Relaxed surfaces of InTiCu2 (Fm-3m)

Miller indices refer to the conventional cell with roughly a = 6.2 Å. A slab's termination, or an adsorbate's site, needn't be the most stable one. Unless it was free, the lattice is the bulk crystal's, which may come from another functional.

A (110) slab (8 Cu, 4 In and 4 Ti atoms), relaxed in RPBE:
16
Lattice="4.4741 0 0 0 6.3273 0 0 0 21.4111" pbc="T T F"
In 0 0 7.024
Cu 2.237 1.718 7.404
Ti 0 3.164 7.441
Cu 2.237 4.609 7.404
Cu 0 1.5 9.436
Cu 0 4.828 9.436
Ti 2.237 0 9.625
In 2.237 3.164 9.69
In 0 0 11.721
Ti 0 3.164 11.786
Cu 2.237 1.664 11.975
Cu 2.237 4.663 11.975
Ti 2.237 0 13.97
Cu 0 1.446 14.007
Cu 0 4.882 14.007
In 2.237 3.164 14.387

A (110) slab with H added as an adsorbate (16 Cu, 1 H, 8 In and 8 Ti atoms), relaxed in RPBE with the first 16 atoms held:
33
Lattice="4.4741 6.3273 0 -4.4741 6.3273 0 0 0 21.4111" pbc="T T F"
In 0 0 5.774
In 0 6.327 5.774
Ti 0 3.164 6.191
Cu -2.237 4.609 6.154
Cu 2.237 4.609 6.154
Cu -2.237 8.045 6.154
Cu 2.237 8.045 6.154
Ti 0 9.491 6.191
Cu 0 1.5 8.186
Cu 0 4.828 8.186
Cu 0 7.827 8.186
Cu 0 11.155 8.186
In -2.237 3.164 8.44
In 2.237 3.164 8.44
Ti -2.237 6.327 8.375
Ti 2.237 6.327 8.375
In 0 0 10.479
Ti 0 3.143 10.503
In 0 6.327 10.459
Ti 0 9.512 10.503
Cu -2.223 4.662 10.755
Cu 2.223 4.662 10.755
Cu -2.223 7.992 10.755
Cu 2.223 7.992 10.755
Cu 0 4.711 12.704
Cu 0 7.943 12.704
Cu 0 1.411 12.775
Ti -2.183 6.327 12.751
Ti 2.183 6.327 12.751
Cu 0 11.243 12.775
In -2.237 3.164 13.183
In 2.237 3.164 13.183
H 0 6.327 13.51
